Relaxed structures: amorphous SiO2/HfO2 with an oxide layer of 75% In and 25% Po

Each slab has the added oxide between SiO2 below and HfO2 above. Learned potentials melted, quenched and relaxed it. DFT then relaxed only its middle, for up to 12 steps.

A slab (Hf24In6O109Po2Si24), relaxed in r2SCAN:
165
Lattice="10.5 0 0 0 10.5 0 0 0 29" pbc="T T F"
O 0.076 7.246 5.022
O 2.615 6.814 5.197
O 3.907 4.44 5.602
O 7.717 6.801 5.551
O 5.443 2.107 5.688
O 6.523 4.466 5.739
O 1.752 9.341 5.663
O 3.986 0.092 5.848
O 5.176 6.732 5.84
Si 1.427 7.761 5.773
Si 3.738 6.014 6.03
Si 9.23 7.217 5.951
O 6.92 10.473 6.034
O 9.103 8.836 6.136
Si 5.208 3.607 6.165
Si 6.545 5.991 6.307
Si 5.449 0.635 6.368
Si 2.524 10.424 6.595
O 1.488 1.186 6.821
Si 8.323 10.082 6.804
O 9.348 0.839 7.006
O 10.342 3.313 7.035
O 9.539 5.99 6.995
O 1.266 7.563 7.39
Si 0.108 1.765 7.516
O 3.376 6.123 7.615
O 5.057 3.62 7.782
Si 10.142 4.735 7.816
O 5.37 0.556 7.987
O 6.45 5.825 7.957
O 2.964 9.984 8.114
O 7.96 9.428 8.231
O 1.083 5.178 8.426
Si 2.001 6.512 8.386
Si 5.653 4.68 8.845
Si 4.172 0.146 8.993
O 9.111 4.431 9.003
O 0.35 1.661 9.117
O 6.601 3.57 9.597
O 2.276 7.395 9.742
Si 8.132 9.878 9.789
O 3.948 1.466 9.907
O 7.37 0.83 9.99
O 4.661 5.202 10.034
O 4.218 9.355 10.037
O 1.623 9.986 10.112
O 9.637 10.161 10.234
Si 0.453 0.566 10.326
Si 2.686 8.829 10.433
Si 7.111 2.362 10.553
Si 9.096 4.467 10.629
O 7.786 8.521 10.635
O 8.267 5.85 11.015
O 8.438 3.052 11.159
O 0.089 4.492 11.159
Si 4.356 1.85 11.438
Si 4.032 4.89 11.524
O 5.943 2.086 11.65
Si 8.367 7.356 11.655
O 0.665 1.23 11.774
O 3.691 3.304 11.775
O 2.81 5.831 11.855
O 2.664 8.777 12.068
O 9.931 7.544 12.188
In 0.867 5.902 12.309
O 3.924 0.648 12.4
O 5.151 5.322 12.689
O 7.444 7.508 12.967
Si 3.31 9.833 13.158
In 5.488 7.355 13.277
Hf 0.388 1.117 13.705
O 9.474 2.474 13.911
O 4.459 8.966 13.898
O 7.168 3.878 14.032
O 9.794 10.057 14.147
O 2.253 0.09 14.166
O 0.092 5.629 14.182
In 10.105 7.813 14.356
Po 5.214 4.332 14.715
Si 8.278 3.004 14.813
O 1.619 7.879 14.785
O 5.666 6.302 15.137
O 1.37 2.326 15.206
O 3.115 5.093 15.241
In 1.023 4.388 15.542
O 7.572 1.683 15.553
O 8.622 8.019 15.683
In 8.427 10.17 15.821
O 4.463 2.002 15.886
O 8.981 3.948 16.026
Hf 2.733 1.024 16.11
Po 2.802 7.144 16.199
In 6.935 7.295 16.489
O 6.542 9.493 16.581
O 6.488 3.881 16.7
O 2.94 9.615 16.685
O 1.298 5.899 17.029
O 10.058 10.225 17.049
Hf 6.095 1.815 17.082
Si 8.001 4.273 17.331
O 7.97 5.83 17.768
O 2.028 1.33 17.952
O 7.576 0.675 18.124
O 5.653 7.503 18.08
O 4.753 0.578 18.183
O 2.743 7.516 18.416
O 8.5 3.357 18.549
Hf 6.19 9.528 18.624
Hf 2.852 9.686 18.713
O 10.046 7.471 18.759
Hf 9.823 9.537 18.804
O 6.064 2.719 18.931
O 0.859 4.028 18.934
Hf 1.068 6.026 19.176
O 7.898 8.702 19.362
O 1.117 9.439 19.44
Hf 7.955 1.841 19.739
Hf 1.472 2.328 19.657
Hf 8.276 6.715 19.707
O 4.516 8.934 19.735
Hf 4.522 6.936 19.767
Hf 4.572 1.824 19.911
O 3.191 3.175 19.852
O 9.717 0.84 20.042
O 6.341 6.028 20.249
O 2.934 0.615 20.291
O 6.371 0.552 20.338
O 9.817 5.63 20.329
O 2.857 5.865 20.258
O 1.127 1.845 21.936
O 4.617 1.845 21.935
O 8.123 1.84 21.933
O 1.13 7.092 21.917
O 4.613 7.093 21.918
O 8.123 7.087 21.915
O 1.125 4.563 22.128
O 4.625 4.564 22.129
O 8.125 4.558 22.119
O 1.128 9.817 22.119
O 4.623 9.818 22.119
O 8.125 9.813 22.112
Hf 2.875 0.436 22.416
Hf 6.375 0.431 22.411
Hf 9.877 0.43 22.412
Hf 2.875 5.68 22.407
Hf 6.376 5.675 22.402
Hf 9.875 5.674 22.402
Hf 1.125 3.093 23.523
Hf 4.625 3.094 23.522
Hf 8.125 3.091 23.519
Hf 1.127 8.34 23.503
Hf 4.623 8.342 23.504
Hf 8.125 8.339 23.498
O 2.874 1.798 23.898
O 6.375 1.795 23.889
O 9.875 1.793 23.891
O 2.875 4.243 23.942
O 6.378 4.24 23.941
O 9.871 4.239 23.94
O 2.873 7.048 23.882
O 6.373 7.046 23.869
O 9.876 7.043 23.87
O 2.875 9.49 23.935
O 6.377 9.486 23.93
O 9.874 9.484 23.928

A slab (Hf24In6O109Po2Si24), relaxed in r2SCAN:
165
Lattice="10.5 0 0 0 10.5 0 0 0 29" pbc="T T F"
O 1.272 0.677 5.343
O 3.287 2.171 5.31
O 3.533 9.895 5.254
O 3.229 7.18 5.603
O 9.991 2.781 5.697
O 2.45 4.68 5.821
Si 2.821 0.724 5.857
O 9.232 0.253 6.046
O 5.011 3.895 5.997
Si 0.002 1.269 6.104
O 7.404 2.807 6.153
Si 3.462 3.5 6.217
Si 3.416 8.642 6.284
Si 2.376 6.126 6.515
Si 8.826 3.444 6.625
O 8.62 5.064 6.723
O 0.836 6.633 6.677
Si 6.089 3.212 7.001
O 1.993 8.897 7.08
O 4.726 8.61 7.218
O 7.237 9.408 7.171
Si 8.752 9.887 7.346
O 6.768 6.92 7.417
O 3.221 0.674 7.463
O 9.786 8.64 7.518
Si 0.744 7.982 7.607
O 0.48 1.343 7.663
O 5.498 1.942 7.823
O 3.233 3.182 7.816
Si 7.53 5.58 7.839
Si 6.188 8.374 7.835
O 3.021 6.167 8.03
O 6.457 4.384 8.052
O 9.069 2.975 8.167
Si 3.953 1.817 8.365
O 8.807 0.345 8.665
Si 9.789 1.639 8.724
O 1.147 7.543 9.144
O 8.24 5.802 9.313
O 6.119 8.522 9.43
Si 2.471 6.643 9.484
O 3.66 1.796 9.931
O 3.796 7.354 10.042
O 10.352 1.966 10.186
O 4.045 9.876 10.316
Si 4.823 8.498 10.394
O 2.154 5.573 10.666
O 1.654 0.25 10.947
Si 8.106 5.755 10.914
Si 3.239 0.607 10.954
O 6.52 5.81 11.345
Si 0.342 1.067 11.45
O 8.934 6.968 11.597
O 9.567 0.069 11.731
O 8.663 4.421 11.677
O 5.388 8.221 11.868
Si 2.69 5.643 12.221
O 4.169 4.889 12.294
O 6.925 10.322 12.3
O 3.724 1.002 12.418
O 8.083 2.074 12.545
Si 5.69 5.291 12.629
Si 8.35 0.509 12.671
O 0.652 1.876 12.787
O 2.833 7.167 12.767
Si 6.32 8.94 12.918
Si 8.123 3.603 12.963
Si 9.093 7.554 13.107
O 1.631 4.961 13.225
O 6.547 4.021 13.254
O 10.37 8.492 13.266
O 7.633 8.184 13.45
O 5.692 6.354 13.861
In 0.875 3.363 14.142
In 3.623 0.223 14.221
In 1.483 7.689 14.154
O 5.404 9.264 14.247
O 8.608 0.141 14.258
O 9.045 3.796 14.307
O 9.258 6.442 14.289
O 5.346 1.306 14.777
O 3.037 2.34 15.245
O 2.483 9.36 15.173
In 6.787 10.469 15.351
Po 4.893 3.118 15.471
O 3.694 5.549 15.664
O 0.488 2.234 15.811
Hf 9.213 5.287 15.807
Po 5.368 6.713 15.801
In 9.557 0.868 15.943
O 0.65 4.831 15.968
O 7.601 1.783 16.219
O 7.056 5.443 16.185
O 1.148 7.381 16.208
O 7.385 8.89 16.48
Hf 2.118 5.64 17.085
In 1.998 1.968 17.201
Hf 1.989 8.998 17.164
O 0.514 10.427 17.172
O 5.231 2.576 17.399
O 3.122 0.24 17.619
O 9.028 6.632 17.559
O 2.857 3.835 17.741
O 8.8 3.874 17.701
O 3.094 7.344 17.792
O 5.223 5.704 17.899
O 8.667 0.331 17.96
O 5.207 9.017 18.136
Hf 7.374 2.161 18.172
Hf 7.309 5.527 18.308
Hf 7.22 9.214 18.364
O 0.755 5.47 18.816
O 6.356 0.577 18.949
O 0.672 2.009 18.921
O 0.768 8.734 18.949
Hf 4.451 3.818 19.117
O 6.518 3.825 19.125
O 6.719 7.302 19.109
Hf 10.222 0.083 19.158
Hf 4.386 0.156 19.199
Hf 10.083 7.098 19.235
Hf 4.593 7.298 19.232
Hf 10.095 3.705 19.301
O 3.694 2.027 19.747
O 8.834 8.941 19.729
O 8.748 2.139 19.783
O 3.62 5.52 19.831
O 8.803 5.454 19.845
O 3.482 8.985 19.868
O 4.76 0.239 21.418
O 10.012 0.229 21.432
O 4.761 3.736 21.418
O 10.014 3.731 21.435
O 4.762 7.238 21.415
O 10.013 7.233 21.435
O 2.233 0.233 21.613
O 7.485 0.242 21.625
O 2.236 3.736 21.616
O 7.487 3.739 21.623
O 2.233 7.236 21.612
O 7.489 7.241 21.624
Hf 3.353 1.985 21.899
Hf 8.604 1.989 21.919
Hf 3.352 5.488 21.899
Hf 8.604 5.489 21.919
Hf 3.352 8.986 21.897
Hf 8.603 8.991 21.918
Hf 0.771 0.232 23.012
Hf 6.012 0.241 23.007
Hf 0.773 3.732 23.014
Hf 6.014 3.74 23.006
Hf 0.772 7.234 23.014
Hf 6.014 7.24 23.003
O 1.923 1.982 23.431
O 4.722 1.992 23.375
O 7.164 1.992 23.441
O 9.981 1.983 23.387
O 1.919 5.487 23.431
O 4.721 5.493 23.373
O 7.161 5.491 23.436
O 9.976 5.481 23.392
O 1.92 8.98 23.431
O 4.721 8.99 23.371
O 7.161 8.992 23.437
O 9.976 8.989 23.391

A slab (Hf24In6O109Po2Si24), relaxed in r2SCAN:
165
Lattice="10.5 0 0 0 10.5 0 0 0 29" pbc="T T F"
O 6.418 1.572 5.18
O 6.151 4.342 5.206
O 4.098 6.416 5.181
O 1.29 6.825 5.226
O 9.166 7.465 5.326
O 8.534 3.008 5.353
O 7.341 9.453 5.487
Si 6.956 3.012 5.75
O 4.811 10.078 5.745
O 0.769 2.7 5.752
O 10.021 4.987 5.815
Si 5.498 5.743 5.814
O 6.619 6.899 5.758
Si 6.309 0.128 5.94
Si 2.75 7.057 5.92
Si 10.364 6.546 5.956
Si 7.791 7.989 6.04
O 2.642 0.963 6.21
Si 9.867 3.431 6.161
O 2.774 8.665 6.151
Si 3.431 10.082 6.574
Si 2.055 2.389 6.708
O 3.116 3.634 6.729
O 5.06 5.32 7.32
O 2.64 6.227 7.314
O 6.863 2.955 7.383
O 6.517 0.387 7.525
O 10.346 6.828 7.567
O 8.091 8.083 7.648
O 9.66 3.035 7.735
Si 3.524 4.917 7.673
O 3.594 10.123 8.181
O 1.585 2.335 8.267
Si 6.589 1.735 8.41
Si 9.029 7.041 8.487
O 8.13 5.674 8.661
Si 0.1 2.409 8.907
O 5.218 2.001 9.214
O 3.507 5.004 9.309
O 4.288 7.686 9.304
O 10.149 0.938 9.473
O 7.67 1.412 9.534
Si 3.691 9.204 9.552
O 9.729 7.765 9.736
O 5.853 5.67 10.147
Si 4.332 6.231 10.054
O 10.448 3.397 10.215
Si 7.442 5.657 10.2
O 2.297 9.089 10.332
Si 8.823 0.759 10.423
O 4.776 10.091 10.4
Si 4.686 1.214 10.534
O 3.169 1.685 10.765
O 7.976 4.287 10.884
O 8.579 9.754 10.969
O 7.843 6.991 11.127
Si 9.009 8.16 11.118
Si 9.258 3.421 11.36
O 3.759 6.415 11.544
O 8.915 1.841 11.663
O 5.593 1.602 11.822
In 1.512 9.334 12.145
O 10.087 8.089 12.317
O 1.09 0.906 12.368
Po 2.221 2.537 12.398
O 9.832 4.09 12.681
Si 3.633 6.853 13.105
O 2.193 7.625 13.281
Si 5.278 1.417 13.41
O 4.818 7.891 13.519
O 3.66 1.796 13.639
O 3.77 5.449 13.934
O 5.677 10.417 13.864
O 0.623 9.64 14.143
O 6.074 2.571 14.215
Si 10.447 4.157 14.212
O 1.012 2.924 14.257
O 0.67 5.577 14.293
Hf 0.178 7.448 14.344
Po 9.984 0.869 14.481
Si 5.037 9.098 14.63
In 5.229 4.322 14.656
O 8.83 7.226 15.052
O 3.615 9.663 15.064
O 8.411 10.351 15.061
O 9.28 4 15.303
O 5.929 8.522 15.855
In 1.912 9.675 15.978
O 0.527 0.779 16.211
O 0.857 7.883 16.16
O 6.317 4.76 16.273
In 8.311 5.559 16.256
In 8.022 8.789 16.331
O 7.397 6.949 17.605
O 9.693 6 17.913
O 9.505 9.274 17.886
O 4.436 2.599 18.004
O 1.718 2.663 18.029
O 1.781 6.104 18.049
O 1.636 9.683 18.042
O 6.96 9.78 17.987
O 6.914 2.551 18.054
O 9.668 2.631 18.112
O 4.69 6.17 18.112
O 4.432 9.709 18.095
Hf 5.655 4.244 18.206
Hf 0.531 1.067 18.343
Hf 0.583 7.774 18.278
Hf 5.692 7.997 18.299
In 0.545 4.38 18.432
Hf 5.767 0.917 18.498
O 7.233 4.61 19.39
Hf 3.09 2.684 19.591
Hf 8.331 2.713 19.552
Hf 3.162 6.129 19.564
Hf 8.389 6.276 19.559
Hf 8.361 9.644 19.582
Hf 3.083 9.658 19.615
O 1.981 0.917 19.812
O 2 7.905 19.76
O 7.146 7.949 19.836
O 9.756 0.791 19.946
O 7.222 0.889 19.904
O 2.07 4.407 19.945
O 4.564 4.344 19.986
O 9.785 7.837 19.984
O 4.5 7.94 20.008
O 4.508 0.924 20.063
O 9.648 4.442 20.084
O 3.361 2.65 21.696
O 8.611 2.65 21.699
O 3.361 6.152 21.696
O 8.611 6.151 21.698
O 8.612 9.649 21.698
O 3.362 9.65 21.696
O 0.639 2.647 21.898
O 5.89 2.649 21.894
O 0.639 6.147 21.897
O 5.89 6.148 21.893
O 0.64 9.648 21.895
O 5.889 9.65 21.893
Hf 4.779 0.9 22.18
Hf 10.028 0.895 22.183
Hf 4.778 4.4 22.179
Hf 10.027 4.397 22.184
Hf 4.777 7.899 22.179
Hf 10.027 7.897 22.184
Hf 2.115 2.647 23.283
Hf 7.364 2.648 23.284
Hf 2.115 6.146 23.284
Hf 7.364 6.148 23.284
Hf 2.116 9.646 23.282
Hf 7.363 9.649 23.283
O 0.97 0.896 23.709
O 3.412 0.899 23.653
O 6.219 0.9 23.706
O 8.661 0.898 23.656
O 0.969 4.397 23.711
O 3.41 4.399 23.652
O 6.219 4.4 23.707
O 8.66 4.4 23.657
O 0.971 7.897 23.708
O 3.411 7.899 23.655
O 6.219 7.9 23.705
O 8.66 7.899 23.658

A slab (Hf24In6O109Po2Si24), relaxed in r2SCAN:
165
Lattice="10.5 0 0 0 10.5 0 0 0 29" pbc="T T F"
O 5.259 4.156 5.228
O 2.559 4.74 5.159
O 4.433 6.752 5.172
O 10.474 4.151 5.496
Si 4.066 5.213 5.606
O 2.59 8.597 5.605
O 5.955 1.586 5.713
O 5.133 9.379 5.668
O 7.864 3.404 5.906
O 10.284 9.016 5.883
Si 4.122 8.143 6.012
Si 6.244 3.152 6.093
Si 1.242 4.993 6.11
O 0.971 6.608 6.142
O 7.634 10.082 6.17
Si 6.064 0.06 6.327
Si 1.165 8.214 6.313
Si 9.262 3.897 6.571
Si 8.955 9.348 6.809
O 3.843 5.244 7.205
O 9.126 5.378 7.212
O 8.441 7.936 7.383
O 5.896 3.523 7.639
O 4.256 7.725 7.61
O 1.379 4.453 7.662
O 5.434 0.229 7.827
O 9.848 2.943 7.785
O 1.408 8.662 7.846
O 6.817 6.023 7.986
O 9.446 10.3 8.023
Si 8.358 6.497 8.063
Si 3.867 6.323 8.399
Si 6.134 4.733 8.7
Si 0.545 3.571 8.759
O 2.532 6.62 9.204
Si 1.686 7.984 9.29
Si 5.926 0.121 9.394
O 4.86 5.491 9.406
Si 8.901 0.218 9.515
O 7.435 10.001 9.546
O 1.281 2.394 9.561
O 8.633 6.538 9.608
O 7.171 4.042 9.72
O 0.025 4.717 9.828
O 6.006 1.625 10.014
O 8.601 1.776 9.986
O 0.354 7.488 10.061
O 4.935 9.675 10.242
O 2.396 9.047 10.269
Si 7.247 2.603 10.436
Si 9.946 6.102 10.399
O 10.115 10.282 10.572
In 1.123 1.122 11.105
Si 3.699 9.344 11.241
O 3.085 0.341 11.729
O 9.572 6.356 11.911
O 7.12 3.049 11.999
In 10.197 8.55 12.066
O 8.26 8.946 12.38
O 3.961 8.405 12.478
O 4.68 2.176 12.629
O 0.387 4.021 12.611
O 6.92 0.699 12.787
O 1.972 2.095 12.89
O 1.279 7.467 12.861
Si 6.269 2.153 13.043
Si 3.413 1.285 13.075
Si 7.512 9.833 13.446
O 0.723 9.999 13.396
In 0.249 5.799 13.547
Si 0.656 2.86 13.633
O 9.97 1.799 13.748
O 5.154 5.593 13.85
In 5.215 7.522 14.098
O 6.182 9.258 14.146
O 3.557 0.55 14.461
O 6.256 2.499 14.639
In 2.084 8.182 14.569
O 8.414 10.226 14.78
O 9.327 5.842 14.922
O 1.886 5.817 14.972
Po 10.314 0.15 15.103
O 1.125 3.297 15.132
In 5.583 4.408 15.365
O 3.821 8.185 15.619
Si 2.118 4.454 15.742
O 0.358 8.625 15.708
Po 5.494 0.44 15.773
O 3.602 3.792 15.818
O 7.222 7.372 15.848
Si 8.252 6.127 16.012
O 7.378 4.749 16.301
O 4.296 1.145 17.238
O 6.748 1.258 17.23
O 5.594 9.41 17.288
O 1.789 4.366 17.369
O 8.973 6.714 17.447
O 9.265 1.679 17.61
O 2.035 7.017 17.617
O 8.997 9.313 17.634
O 2.088 9.502 17.58
O 1.882 1.8 17.722
O 5.504 3.759 17.662
O 9.234 4.171 17.736
O 5.426 6.845 17.74
Hf 7.508 3.097 17.828
Hf 3.772 8.226 17.806
Hf 7.254 8.182 17.829
Hf 0.368 8.366 17.815
Hf 3.595 2.985 17.857
Hf 0.272 2.975 18.17
Hf 5.586 0.47 19.009
Hf 2.137 0.334 19.127
Hf 8.981 0.312 19.111
O 3.649 4.511 19.227
Hf 5.489 5.497 19.172
Hf 9.079 5.596 19.204
Hf 2 5.75 19.163
O 7.297 4.517 19.328
O 3.935 9.727 19.265
O 7.172 9.743 19.298
O 0.317 9.799 19.29
O 0.387 4.498 19.545
O 7.369 7.031 19.537
O 0.212 7.059 19.505
O 3.841 1.818 19.582
O 7.303 1.844 19.568
O 3.709 7.028 19.602
O 0.248 1.746 19.703
O 2.036 0.647 21.256
O 5.534 0.648 21.256
O 9.037 0.648 21.257
O 2.034 5.898 21.255
O 5.535 5.899 21.255
O 9.037 5.898 21.254
O 2.035 3.173 21.448
O 9.033 3.174 21.448
O 2.034 8.425 21.447
O 5.535 8.425 21.45
O 9.035 8.424 21.448
O 5.535 3.174 21.451
Hf 0.283 2.059 21.738
Hf 3.784 2.058 21.739
Hf 7.284 2.059 21.74
Hf 0.284 7.309 21.737
Hf 3.784 7.31 21.737
Hf 7.284 7.31 21.738
Hf 2.035 4.644 22.838
Hf 5.535 4.645 22.838
Hf 9.035 4.645 22.838
Hf 2.035 9.894 22.839
Hf 5.536 9.895 22.84
Hf 9.036 9.895 22.84
O 0.286 0.689 23.214
O 3.785 0.689 23.215
O 7.285 0.687 23.213
O 0.284 5.939 23.211
O 3.784 5.939 23.211
O 7.287 5.938 23.211
O 0.284 3.498 23.261
O 3.785 3.498 23.264
O 7.284 3.497 23.267
O 0.285 8.747 23.263
O 3.784 8.747 23.263
O 7.285 8.746 23.265

A slab (Hf24In6O109Po2Si24), relaxed in r2SCAN:
165
Lattice="10.5 0 0 0 10.5 0 0 0 29" pbc="T T F"
O 8.712 0.802 5.21
O 0.924 1.578 5.325
O 3.571 0.845 5.377
O 3.072 6.178 5.366
O 9.361 3.34 5.452
O 2.744 3.464 5.466
O 6.132 10.405 5.608
O 8.337 8.736 5.651
Si 9.87 1.815 5.79
O 0.664 5.128 5.773
O 4.128 8.732 5.836
Si 2.43 1.911 5.894
O 8.807 6.131 5.862
Si 2.249 4.91 6.014
Si 7.721 10.218 5.954
Si 4.583 10.281 6.135
Si 9.651 4.77 6.196
Si 3.612 7.319 6.422
Si 8.448 7.494 6.692
O 4.711 6.505 7.3
O 9.931 1.533 7.393
O 7.008 7.413 7.386
O 2.352 7.602 7.432
O 2.51 1.845 7.521
O 2.392 4.998 7.639
O 7.852 10.403 7.566
O 4.439 0.126 7.738
O 9.295 4.494 7.768
O 9.434 7.773 7.97
O 7.606 2.42 8.062
Si 8.604 1.15 8.247
O 6.715 4.896 8.15
Si 6.062 6.389 8.161
Si 3.667 1.329 8.54
Si 7.96 3.932 8.521
Si 2.115 6.365 8.471
O 4.771 2.489 8.916
O 0.655 6.312 9.129
Si 9.958 7.343 9.436
O 5.723 7.063 9.594
O 8.761 0.852 9.837
O 3.078 6.549 9.769
O 2.994 0.703 9.859
O 8.376 3.862 10.042
O 0.008 8.682 10.147
O 4.963 4.824 10.246
Si 4.857 3.236 10.379
Si 4.506 6.338 10.45
O 8.854 6.681 10.444
O 6.225 2.804 11.177
O 3.517 3.001 11.191
O 4.809 9.858 11.169
Si 3.307 10.446 11.257
Si 7.676 3.493 11.442
Si 8.83 0.805 11.466
O 2.154 9.347 11.475
Si 0.544 9.214 11.584
O 10.238 0.113 11.847
Po 6.198 8.489 11.789
O 4.67 7.045 11.884
Si 8.81 6.147 12.025
O 8.706 2.357 12.071
O 7.711 4.923 12.168
O 7.595 10.494 12.199
O 1.256 2.683 12.454
O 10.233 5.543 12.478
O 3.235 0.903 12.575
Si 2.824 2.52 12.593
O 0.26 8.195 12.789
O 8.16 7.405 12.88
In 10.424 3.655 13.595
O 5.809 8.877 13.712
O 3.596 3.253 13.785
In 1.21 6.658 13.894
In 6.415 0.575 13.98
O 5.765 5.413 14.116
O 6.683 2.629 14.221
Hf 9.031 8.56 14.48
O 10.418 9.957 14.727
O 8.789 4.544 14.841
O 1.092 4.813 14.805
O 9.779 2.027 15.05
Hf 5.05 3.865 14.97
O 4.717 0.891 15.126
In 5.883 7.088 15.156
O 2.868 7.234 15.156
O 10.204 7.231 15.216
Po 3.113 10.232 15.22
O 1.755 1.236 15.255
O 7.74 10.335 15.389
Si 0.199 0.78 15.581
Hf 8.072 3.011 15.724
O 7.764 7.813 15.883
O 4.224 5.287 16.349
In 10.115 5.458 16.349
Si 2.99 6.328 16.52
O 6.3 3.524 16.602
O 5.409 8.025 16.907
O 10.49 0.44 17.142
O 1.551 5.833 17.098
Hf 7.039 9.421 17.114
O 3.032 10.159 17.162
O 9.124 3.729 17.399
O 5.607 0.06 17.93
O 3.237 7.157 17.962
O 3.506 3.265 18.093
O 9.983 6.853 18.051
O 8.154 0.052 18.425
In 5.393 4.021 18.429
O 6.825 5.807 18.615
Hf 5.163 7.19 18.841
Hf 1.363 6.885 18.913
O 6.902 8.362 19.012
Hf 10.327 10.474 19.043
Hf 3.134 10.365 19.124
O 6.81 2.533 19.206
O 1.479 9.083 19.175
O 1.61 1.3 19.318
Hf 8.598 3.413 19.297
Hf 8.405 6.995 19.323
Hf 2.273 3.246 19.493
Hf 6.459 0.557 19.564
O 1.433 5.035 19.598
O 9.614 1.812 19.823
O 4.507 5.394 19.767
O 4.378 8.827 19.823
O 4.445 1.386 19.88
O 9.233 5.193 19.904
O 9.527 8.701 19.864
O 2.967 3.463 21.447
O 8.221 3.481 21.446
O 8.224 6.98 21.445
O 2.972 6.952 21.453
O 2.966 10.475 21.456
O 8.219 10.469 21.454
O 0.244 3.474 21.648
O 5.496 3.472 21.634
O 0.251 6.975 21.645
O 5.497 6.968 21.636
O 5.491 10.473 21.65
O 0.245 10.471 21.661
Hf 4.375 1.723 21.936
Hf 9.632 1.724 21.939
Hf 4.376 5.218 21.93
Hf 9.631 5.226 21.932
Hf 4.383 8.717 21.934
Hf 9.631 8.721 21.944
Hf 1.716 3.47 23.035
Hf 6.96 3.476 23.027
Hf 1.715 6.966 23.037
Hf 6.965 6.971 23.027
Hf 1.716 10.47 23.044
Hf 6.963 10.473 23.035
O 3.006 1.723 23.413
O 8.252 1.73 23.401
O 3.005 5.209 23.407
O 8.252 5.23 23.397
O 3.007 8.713 23.401
O 8.255 8.722 23.41
O 0.565 1.724 23.469
O 5.813 1.729 23.46
O 0.562 5.224 23.465
O 5.811 5.223 23.456
O 0.567 8.716 23.474
O 5.816 8.719 23.458

A slab (Hf24In6O109Po2Si24), relaxed in r2SCAN:
165
Lattice="10.5 0 0 0 10.5 0 0 0 29" pbc="T T F"
O 4.519 5.859 5.117
O 4.384 8.617 5.218
O 6.736 7.377 5.256
O 4.951 3.143 5.451
O 8.844 5.83 5.594
Si 5.155 7.275 5.64
O 5.227 0.574 5.653
O 8.979 3.137 5.793
O 2.621 10.382 5.906
O 0.638 4.596 6.051
Si 4.517 4.554 6.108
Si 4.161 9.939 6.125
Si 8.043 7.101 6.191
O 8.569 0.456 6.299
Si 9.541 4.578 6.31
O 9.036 8.365 6.253
O 1.422 2.11 6.361
Si 5.426 1.963 6.468
Si 8.461 1.982 6.815
O 3.075 4.313 6.801
Si 1.598 0.597 6.941
Si 1.624 3.633 6.915
O 6.899 2.22 7.034
Si 9.264 9.726 7.089
O 0.322 10.137 7.134
O 5.689 4.797 7.215
O 5.017 7.252 7.266
O 7.51 6.721 7.688
O 4.508 1.939 7.822
O 4.37 9.854 7.765
O 9.303 4.631 7.943
Si 6.006 6.187 7.987
O 9.339 2.092 8.196
O 2.257 0.732 8.42
O 1.1 3.578 8.468
Si 3.866 0.668 8.606
O 8.564 9.489 8.557
Si 10.008 3.449 8.828
O 5.614 6.2 9.549
O 2.253 6.341 9.501
O 10.17 7.54 9.641
Si 9.248 8.89 9.909
O 4.219 0.542 10.174
O 9.587 3.647 10.341
Si 0.974 6.919 10.418
Po 3.956 6.62 10.621
O 10.3 9.902 10.667
O 7.988 8.735 10.872
O 3.911 4.737 11.036
O 1.834 8.235 10.992
O 2.006 0.335 11.581
Si 3.547 0.86 11.643
O 0.61 5.955 11.625
Si 1.095 9.538 11.593
O 3.401 2.428 11.83
Si 9.041 3.548 11.857
O 8.353 2.082 12.112
O 8.055 4.773 12.255
Si 3.872 3.837 12.45
Si 7.72 8.801 12.474
O 6.164 9.031 12.708
O 10.329 3.464 12.844
O 4.248 0.15 12.874
O 8.175 7.326 12.935
O 5.323 3.837 13.062
O 0.589 9.188 13.078
O 8.489 9.989 13.247
Po 9.724 1.079 13.264
O 2.681 4.484 13.323
Hf 0.851 5.178 13.549
Si 8.051 5.828 13.497
Si 5.251 9.803 13.864
O 1.464 6.969 14.247
O 9.378 5.542 14.407
Si 0.729 8.37 14.521
O 6.891 5.826 14.634
O 4.466 8.588 14.553
O 6.041 0.314 14.83
O 9.2 1.613 15.078
In 5.644 4.006 15.066
O 9.816 8.142 15.199
O 0.891 4.206 15.433
O 1.452 9.503 15.423
O 4.235 5.569 15.537
O 3.902 2.961 15.596
In 5.354 7.234 15.769
O 7.255 3.124 16.03
In 9.533 3.479 16.169
Hf 8.697 6.857 16.195
In 7.316 0.966 16.281
Hf 2.687 4.551 16.323
O 7.164 8.026 16.364
O 3.629 10.121 16.694
Si 2.004 9.83 16.884
In 3.897 1.658 17.142
O 8.618 5.08 17.201
O 8.605 0.127 17.64
O 1.548 0.69 17.595
O 2.505 3.126 17.769
O 2.101 5.703 17.83
O 5.857 1.931 17.874
O 5.049 7.276 17.909
O 2.102 8.56 17.929
O 9.044 2.639 18.027
O 9.234 7.472 18.007
O 5.483 4.684 18.082
Hf 7.192 3.711 18.246
O 5.887 9.92 18.226
Hf 4.18 9.007 18.4
In 7.718 8.936 18.451
O 3.785 0.238 19.465
Hf 9.11 1.188 19.479
Hf 2.15 4.084 19.505
Hf 5.484 6.098 19.521
Hf 1.896 7 19.46
Hf 5.829 0.946 19.699
Hf 1.822 0.994 19.69
O 7.455 5.161 19.661
O 0.462 5.325 19.718
Hf 9.187 6.286 19.656
O 0.155 0.028 19.836
O 3.532 5.468 19.935
O 7.204 2.53 19.996
O 0.576 2.612 19.994
O 7.179 7.626 19.973
O 7.531 10.497 20.035
O 3.462 2.66 20.13
O 0.197 7.796 20.105
O 3.665 7.996 20.059
O 2.001 1.405 21.715
O 5.493 1.403 21.716
O 8.988 1.403 21.716
O 1.997 6.661 21.69
O 5.49 6.656 21.694
O 8.989 6.658 21.691
O 1.997 3.932 21.9
O 5.493 3.929 21.91
O 8.993 3.929 21.905
O 2 9.188 21.888
O 5.502 9.186 21.891
O 8.997 9.187 21.889
Hf 0.246 2.817 22.197
Hf 3.744 2.814 22.202
Hf 7.242 2.815 22.203
Hf 0.248 8.072 22.168
Hf 3.749 8.069 22.17
Hf 7.248 8.068 22.172
Hf 2 0.147 23.292
Hf 5.5 0.147 23.295
Hf 8.998 0.147 23.294
Hf 1.996 5.41 23.279
Hf 5.493 5.41 23.286
Hf 8.995 5.409 23.281
O 0.244 6.701 23.64
O 3.742 6.701 23.647
O 7.242 6.702 23.648
O 0.247 1.443 23.667
O 3.747 1.441 23.676
O 7.242 1.444 23.677
O 0.247 4.262 23.715
O 3.741 4.259 23.722
O 7.245 4.262 23.72
O 0.249 9.499 23.706
O 3.751 9.498 23.706
O 7.252 9.498 23.711
